Relaxed crystal structures

ErMn2 (P63/mmc), relaxed in r2SCAN:
{"group": "P6_3/mmc", "cell": {"a": 5.479, "c": 8.979}, "sites": [["Er", "4f", "1/3", "2/3", 0.0622], ["Mn", "2a", 0, 0, 0], ["Mn", "6h", 0.8322, 0.6644, 0.25]]}

Er2Mn3Al (R-3m), relaxed in r2SCAN:
{"group": "R-3m", "cell": {"a": 5.485, "c": 13.513}, "sites": [["Er", "6c", 0, 0, 0.3757], ["Mn", "9d", 0.5, 0, 0.5], ["Al", "3a", 0, 0, 0]]}

Er2Mn3Si (R-3m), relaxed in r2SCAN:
{"group": "R-3m", "cell": {"a": 5.398, "c": 13.075}, "sites": [["Er", "6c", 0, 0, 0.3751], ["Mn", "9d", 0.5, 0, 0.5], ["Si", "3a", 0, 0, 0]]}

ErMnSi (P4/nmm), relaxed in r2SCAN:
{"group": "P4/nmm", "origin": 2, "cell": {"a": 3.982, "c": 7.063}, "sites": [["Er", "2c", 0.25, 0.25, 0.6544], ["Mn", "2a", 0.75, 0.25, 0], ["Si", "2c", 0.25, 0.25, 0.2244]]}

ErMnGa (Pnma), relaxed in r2SCAN:
{"group": "Pnma", "cell": {"a": 7.023, "b": 4.354, "c": 7.786}, "sites": [["Er", "4c", 0.0075, 0.25, 0.6968], ["Mn", "4c", 0.1614, 0.25, 0.0691], ["Ga", "4c", 0.2794, 0.25, 0.3979]]}
